Relaxed structures from a DFT study of interstitial H near the interface of SiO2 on GaN(1-100)

They can include metastable forms and reference structures, such as a clean host or a free molecule. Learned potentials proposed many of the starting structures, and made any amorphous part.

A periodic cell (Ga160H9N160O140Si70, charge +1), relaxed in HSE06:
539
Lattice="12.7344 10.3688 0 -12.7344 10.3688 0 -0.7418 0.9081 25.2844" pbc="T T T"
N -1.844 4.697 0.414
N -1.841 15.07 0.423
Ga -1.833 2.722 0.589
N 4.575 4.835 0.634
Ga -1.806 7.933 0.637
Ga 1.393 8.043 0.599
N -1.884 9.887 0.648
N 10.85 9.885 0.648
N -11.272 10.032 0.604
N 1.46 10.033 0.607
Ga -1.83 13.098 0.596
N 4.568 15.2 0.633
Ga 1.391 18.41 0.605
Ga 1.404 2.79 0.684
N -5.029 4.602 0.695
N 1.397 4.743 0.667
Ga -5.013 8.017 0.671
Ga 7.735 8.014 0.701
Ga 1.402 13.161 0.691
N -5.021 14.978 0.703
N 1.393 15.113 0.676
Ga -1.804 18.301 0.655
Ga -8.189 8.053 0.802
Ga 4.55 8.054 0.807
N -8.114 10.008 0.827
N 4.617 10.008 0.836
Ga -8.141 13.246 0.803
Ga 4.589 13.244 0.807
N -5.04 9.986 0.902
N 7.693 9.983 0.91
Ga -5.004 13.066 0.941
Ga 7.725 13.058 0.936
Ga -0.216 0.233 1.492
Ga -3.406 5.357 1.525
Ga -0.254 5.419 1.456
Ga -0.217 10.606 1.493
Ga -3.397 15.73 1.544
Ga -0.254 15.792 1.472
N -0.225 2.184 1.569
Ga -6.569 5.421 1.647
Ga 2.969 5.477 1.588
N -3.409 7.307 1.591
N -0.187 7.372 1.575
N -0.225 12.555 1.58
Ga 2.965 15.846 1.596
N -3.394 17.678 1.631
N -0.186 17.742 1.591
Ga 6.17 5.423 1.653
N -6.579 7.366 1.683
N 2.917 7.418 1.673
N 6.156 7.366 1.693
Ga -9.748 10.647 1.688
Ga -3.391 10.582 1.714
Ga 2.983 10.648 1.695
Ga 9.344 10.575 1.719
N -3.331 12.525 1.727
N 9.399 12.519 1.718
N -9.752 12.598 1.682
N 2.978 12.598 1.692
N 2.917 17.787 1.675
Ga -6.589 10.634 1.833
Ga 6.144 10.632 1.839
N -6.622 12.573 1.835
N 6.109 12.571 1.836
N -0.23 4.781 3.34
Ga -0.225 2.815 3.405
N -3.399 4.767 3.401
N 2.974 4.808 3.43
Ga -3.413 7.97 3.414
Ga -0.205 8.004 3.4
N -0.209 9.969 3.377
Ga -0.224 13.194 3.416
N -3.386 15.144 3.422
N -0.23 15.155 3.354
N 2.968 15.177 3.439
Ga -0.203 18.372 3.423
N -0.207 20.336 3.373
Ga -3.37 2.814 3.509
Ga 2.969 2.85 3.497
Ga -9.794 8.022 3.501
Ga -6.583 7.997 3.517
Ga 2.941 8.022 3.496
Ga 6.155 7.997 3.527
Ga 9.348 7.968 3.466
N -3.386 9.928 3.52
N 9.348 9.925 3.524
N -9.767 9.98 3.499
N 2.961 9.98 3.507
Ga -3.364 13.193 3.519
Ga 2.964 13.222 3.507
N -6.581 15.17 3.497
N 6.148 15.169 3.492
N -6.586 9.948 3.609
N 6.144 9.947 3.615
Ga -6.585 13.22 3.606
Ga 6.146 13.219 3.606
Ga -1.802 5.403 4.312
Ga 1.354 5.421 4.321
N -1.807 7.356 4.312
Ga -1.789 15.788 4.347
Ga 1.351 15.797 4.341
N -1.777 2.171 4.396
N 1.357 2.198 4.37
Ga -4.97 5.419 4.381
Ga 4.547 5.44 4.399
N -8.196 7.387 4.426
N -4.974 7.365 4.414
N 1.349 7.377 4.408
N 4.532 7.387 4.432
N 7.76 7.366 4.424
Ga -11.382 10.611 4.364
Ga -4.967 10.597 4.448
Ga -1.775 10.601 4.366
Ga 1.348 10.619 4.37
Ga 10.961 10.583 4.372
N -4.959 12.556 4.45
N -1.774 12.551 4.415
N 1.353 12.572 4.388
N 7.772 12.554 4.447
Ga -4.966 15.791 4.39
Ga 4.545 15.811 4.399
N -1.779 17.738 4.391
N 1.355 17.749 4.416
Ga -8.195 10.615 4.455
Ga 4.537 10.615 4.46
Ga 7.768 10.594 4.451
N -8.197 12.572 4.459
N 4.534 12.57 4.462
Ga -1.865 8.019 6.102
Ga -1.807 2.803 6.218
Ga 1.375 2.813 6.204
N -4.974 4.788 6.229
N -1.821 4.756 6.167
N 1.383 4.771 6.172
N 4.559 4.8 6.242
Ga -4.987 8.01 6.25
Ga 1.397 8.029 6.226
N -11.364 9.979 6.212
N -1.786 9.957 6.219
N 1.364 9.97 6.227
N 10.951 9.967 6.222
Ga -1.791 13.201 6.239
Ga 1.36 13.205 6.223
N -4.97 15.158 6.235
N -1.794 15.155 6.204
N 1.363 15.16 6.198
N 4.559 15.168 6.241
Ga -1.779 18.38 6.232
Ga 1.371 18.39 6.248
Ga -8.189 8.02 6.264
Ga 4.546 8.018 6.269
Ga 7.758 8.011 6.258
N -8.185 9.97 6.274
N -4.972 9.962 6.276
N 4.541 9.969 6.282
N 7.757 9.963 6.278
Ga -8.178 13.212 6.271
Ga -4.966 13.204 6.269
Ga 4.552 13.215 6.273
Ga 7.764 13.2 6.266
N -0.261 7.281 6.963
N -0.215 2.201 7.148
Ga -0.221 5.319 7.081
Ga -3.378 5.416 7.141
Ga 2.952 5.428 7.137
N -3.361 7.376 7.149
N -9.779 12.565 7.149
Ga -0.216 15.803 7.148
Ga 2.951 15.808 7.136
Ga 6.165 15.798 7.149
N -6.584 7.381 7.168
N 2.936 7.388 7.218
N 6.145 7.381 7.171
Ga -9.783 10.608 7.161
Ga -6.582 10.611 7.16
Ga -3.374 10.614 7.153
Ga -0.211 10.593 7.157
Ga 2.951 10.62 7.168
Ga 6.152 10.611 7.162
Ga 9.362 10.603 7.156
N -0.217 12.546 7.169
N -6.568 12.569 7.165
N -3.375 12.566 7.186
N 2.948 12.57 7.154
N 6.161 12.569 7.166
N 9.352 12.561 7.184
Ga -6.567 15.799 7.151
Ga -3.375 15.795 7.153
N -3.368 17.747 7.158
N -0.199 17.754 7.204
N 2.954 17.76 7.202
Ga -0.205 20.975 7.153
H -0.6 7.469 7.896
Ga -0.218 2.837 8.975
N -3.364 4.802 8.994
N -0.21 4.819 8.966
N 2.957 4.805 8.973
Ga -6.582 8.022 9.005
Ga -3.351 8.038 8.977
Ga 6.155 8.022 9.007
N -9.774 9.977 8.991
N -6.581 9.972 8.984
N -3.368 9.986 8.991
N -0.186 10.01 9.038
N 2.961 9.984 9.002
N 6.151 9.973 8.986
N 9.359 9.978 8.99
Ga -9.769 13.208 8.968
Ga -6.565 13.215 8.992
Ga -3.392 13.219 9.021
Ga -0.221 13.22 8.985
Ga 2.974 13.228 8.969
Ga 6.173 13.218 8.991
Ga 9.35 13.21 9.017
N -6.56 15.168 8.994
N -3.376 15.164 8.999
N -0.216 15.171 8.993
N 2.961 15.179 8.973
N 6.18 15.172 8.992
Ga -3.357 18.39 8.988
N -0.201 20.344 8.988
Ga 2.983 8.043 9.069
Ga -0.176 18.393 9.056
Ga 2.962 18.4 9.057
Ga -0.099 8.228 9.604
N -1.793 2.215 9.938
N 1.372 2.19 9.86
Ga -4.956 5.414 9.934
Ga 1.378 5.446 9.912
Ga 4.566 5.445 9.877
N -4.945 7.371 9.859
N 7.771 7.367 9.863
Ga -11.352 10.587 9.934
Ga -8.18 10.599 9.906
Ga -4.997 10.634 9.876
Ga 4.569 10.607 9.913
Ga 7.746 10.632 9.873
Ga 10.951 10.617 9.907
Ga -1.814 10.657 9.934
N -8.165 12.562 9.866
N 1.381 12.583 9.873
N 4.572 12.565 9.869
N 7.748 12.591 9.948
Ga -4.961 15.783 9.938
Ga 1.375 15.836 9.91
Ga 4.566 15.82 9.875
Ga -1.787 5.41 9.951
N -8.174 7.4 9.979
N -1.753 7.389 9.985
N 4.562 7.398 9.985
Ga 1.432 10.652 9.968
N -4.989 12.588 9.953
N -1.799 12.594 9.951
Ga -1.801 15.793 9.954
N -1.776 17.745 9.953
N 1.406 17.779 10.078
N 1.474 7.399 10.177
Ga 1.379 2.871 11.643
Ga -4.963 8.044 11.648
Ga 7.781 8.044 11.648
N 1.362 4.837 11.72
N 4.566 4.81 11.678
N -8.197 9.967 11.724
N -5.006 9.987 11.674
N -1.781 9.958 11.738
N 4.535 9.967 11.732
N 7.726 9.989 11.671
N 10.953 9.965 11.722
Ga -8.176 13.219 11.667
Ga 4.56 13.227 11.669
Ga 1.382 13.268 11.655
N 1.365 15.221 11.722
N 4.566 15.182 11.677
Ga -1.787 2.855 11.779
N -4.942 4.784 11.794
N -1.82 4.81 11.803
Ga -8.157 8.033 11.846
N -11.345 9.943 11.757
N 1.384 9.935 11.775
Ga -5.017 13.213 11.815
Ga -1.79 13.239 11.793
Ga 7.718 13.209 11.811
N -4.941 15.153 11.797
N -1.824 15.181 11.809
Ga -1.771 18.385 11.775
Ga -1.806 8.01 11.858
Ga 4.594 8.033 11.852
Ga 1.415 18.392 12.015
Ga 1.472 8.028 12.157
N -9.78 12.603 12.518
N 2.956 12.607 12.522
N -0.161 2.155 12.614
N -6.48 7.34 12.608
N 6.258 7.339 12.613
Ga -3.416 10.596 12.607
Ga 9.332 10.592 12.589
N -3.392 12.526 12.645
N -0.158 12.529 12.618
N 9.343 12.526 12.636
N -3.408 17.803 12.649
Ga 2.994 5.404 12.658
N -3.43 7.421 12.674
Ga -9.77 10.621 12.716
Ga -6.6 10.554 12.665
Ga -0.2 10.565 12.715
Ga 2.977 10.636 12.73
Ga 6.144 10.554 12.669
N -6.638 12.516 12.721
N 6.097 12.517 12.72
Ga -6.58 15.751 12.654
Ga 2.991 15.795 12.656
Ga 6.15 15.753 12.651
Ga -0.198 20.922 12.692
Ga -3.395 5.434 12.822
Ga -0.207 5.369 12.762
Ga -3.39 15.823 12.818
Ga -0.21 15.755 12.757
N -0.236 7.328 12.939
N -0.238 17.706 12.908
N 3.122 7.369 13.133
N 3.104 17.749 13.1
H -3.369 12.801 13.627
H 9.371 12.793 13.621
Si 0.041 2.762 14.249
O 2.88 4.447 14.158
O -6.635 9.541 14.181
O 6.096 9.539 14.184
O -3.574 9.779 14.196
O 9.164 9.786 14.183
H -9.841 10.285 14.197
H 2.881 10.271 14.204
Si -9.838 13.231 14.163
Si 2.903 13.244 14.167
O -6.751 14.78 14.176
O 2.893 14.826 14.152
O 5.997 14.781 14.175
O -0.182 4.342 14.256
Si -6.366 7.972 14.256
Si 6.384 7.972 14.26
Si -3.53 8.188 14.281
O -0.218 9.614 14.277
Si 0.045 13.143 14.253
Si -6.976 13.211 14.33
Si 5.765 13.213 14.328
O -0.18 14.72 14.252
Si -3.51 18.564 14.255
O -0.22 19.994 14.264
Si -0.588 8.084 14.547
Si -0.579 18.459 14.516
O -3.269 5.048 14.597
O -3.282 15.417 14.592
O 1.511 2.298 14.778
O -8.459 12.724 14.814
O 1.517 12.68 14.782
O 4.28 12.729 14.815
O -7.527 7.078 14.933
Si 3.658 7.478 14.916
O -4.916 7.61 14.906
O 7.84 7.614 14.89
Si 3.633 17.86 14.886
O -2.123 18.138 14.934
O 5.232 7.077 14.953
O -2.135 7.77 14.952
O -1.082 1.933 15.054
O -1.073 12.301 15.053
O -6.063 12.531 15.437
O 6.676 12.529 15.434
O -9.035 8.923 15.681
O 3.708 8.916 15.694
O 0.159 7.389 15.782
O 2.846 16.828 15.837
O 0.163 17.769 15.761
O 2.864 6.447 15.86
Si -3.374 4.719 16.169
Si -3.384 15.09 16.163
O -4.834 4.144 16.511
O -4.844 14.517 16.514
Si -1.367 2.302 16.598
O -2.35 3.549 16.594
Si -1.373 12.672 16.595
O -2.364 13.91 16.579
Si -5.472 13.084 16.831
Si 7.272 13.079 16.827
O 8.252 11.861 17.142
O -4.495 11.864 17.153
O 0.033 2.726 17.265
O -3.121 5.884 17.255
Si -8.836 9.169 17.29
Si 3.903 9.169 17.303
O 0.021 13.101 17.268
O -3.121 16.245 17.256
Si 0.101 7.591 17.404
O -1.967 11.407 17.394
O 10.776 11.408 17.402
Si 0.096 17.964 17.382
Si 2.793 6.419 17.493
Si 2.784 16.79 17.47
O 0.401 9.166 17.597
O -9.942 10.296 17.645
O 2.794 10.296 17.649
O 0.398 19.538 17.59
O 1.253 6.592 17.946
O 1.245 16.963 17.928
O -9.103 7.712 17.957
O 3.635 7.714 17.974
O -7.451 9.634 18.011
O 5.287 9.636 18.018
O -6.449 13.336 18.072
O 6.297 13.328 18.07
O 3.418 15.471 18.144
O 3.426 5.102 18.169
O -1.25 7.289 18.205
Si -3.374 11.456 18.195
Si 9.365 11.452 18.194
O -1.254 17.66 18.189
Si -11.291 9.994 18.487
Si 1.445 9.998 18.491
Si -2.619 6.546 18.634
Si -2.617 16.917 18.63
Si 0.436 2.511 18.813
O -3.701 10.032 18.798
O 9.031 10.029 18.794
Si 0.433 12.885 18.813
O 1.645 3.476 19.117
O -3.793 7.524 19.143
O -11.912 11.344 19.066
O 0.82 11.348 19.062
O 1.646 13.847 19.111
O -3.795 17.892 19.138
O -3.308 12.611 19.325
O 9.422 12.605 19.327
Si 3.105 14.407 19.334
Si 3.104 4.032 19.352
O -8.584 13.188 19.398
O 4.151 13.192 19.376
Si -7 12.94 19.527
Si 5.733 12.939 19.521
Si -7.104 9.86 19.606
Si 5.633 9.86 19.614
O 1.85 9.021 19.685
O 1.848 19.385 19.68
O -0.781 2.941 19.759
Si -4.179 8.915 19.841
Si 8.558 8.912 19.839
O -6.692 11.4 19.842
O 6.037 11.401 19.849
O -0.778 13.313 19.768
O -2.305 5.607 19.937
O -2.302 15.985 19.939
O -5.791 8.998 20.047
O 6.946 8.999 20.052
Si -2.133 2.395 20.427
Si -2.133 12.77 20.43
O -8.418 9.574 20.529
O 4.32 9.569 20.536
O -6.345 13.8 20.739
O 6.381 13.801 20.735
O 3.123 4.689 20.817
Si -9.813 8.787 20.842
Si 2.923 8.787 20.846
O 3.132 15.062 20.798
O 3.315 7.244 20.925
O 3.319 17.616 20.921
O -1.838 11.291 20.969
O 10.903 11.284 20.962
O -4.571 5.329 21.156
O 5.477 5.829 21.231
O -3.309 9.113 21.21
O 9.429 9.109 21.206
O -4.57 15.705 21.162
O 5.48 16.201 21.232
Si -2.973 5.078 21.323
Si -2.97 15.456 21.326
O -2.643 3.499 21.48
Si 3.88 5.895 21.534
O -2.644 13.875 21.482
Si -6.043 15.165 21.544
Si 6.689 15.163 21.54
Si 3.882 16.265 21.528
O -0.675 8.996 21.777
Si -2.02 9.919 21.794
O -0.675 19.357 21.78
Si -2.017 20.284 21.792
O -10.673 9.16 22.146
O 2.063 9.164 22.149
O -2.396 5.756 22.71
O -2.391 16.132 22.715
Si 0.583 9.296 22.79
Si 0.583 19.659 22.792
O 3.486 5.796 23.112
O -12.423 10.873 23.123
O 0.311 10.878 23.124
O 3.482 16.16 23.105
O 6.706 15.047 23.164
O -6.03 15.054 23.168
O -2.212 10.421 23.313
O 10.52 10.42 23.308
O -4.523 11.046 23.832
O 8.207 11.034 23.837
O -7.308 11.077 23.891
O 5.421 11.063 23.899
O -10.107 11.262 23.852
O 2.625 11.258 23.858
O -4.468 6.607 23.96
O -4.462 16.976 23.961
Si -2.862 6.459 24.1
O -7.11 6.811 24.138
O 5.631 6.819 24.142
Si -2.857 16.831 24.108
Si -5.839 5.849 24.25
O 0.553 8.432 24.15
O 0.554 18.799 24.155
Si -2.99 11.404 24.288
Si 9.741 11.397 24.287
Si -11.639 11.656 24.264
Si 1.094 11.658 24.268
Si -5.833 16.224 24.256
O -2.65 2.59 24.368
O 0.786 2.848 24.369
Si 4.041 6.62 24.372
O -2.291 7.913 24.367
H -5.735 8.747 24.439
O -2.642 12.964 24.374
O 0.786 13.219 24.376
Si 4.034 16.983 24.368
O -2.29 18.286 24.381
O -9.261 8.091 24.526
O 3.477 8.096 24.53
H 7.034 8.728 24.472
Si -5.876 11.541 24.544
Si 6.855 11.531 24.549
Si -8.705 11.671 24.503
Si 4.027 11.666 24.509
O -8.658 13.262 24.55
O 4.072 13.258 24.554
O -5.782 13.112 24.664
O 6.941 13.102 24.66
H 0.689 5.984 24.986
H 0.683 16.356 24.995
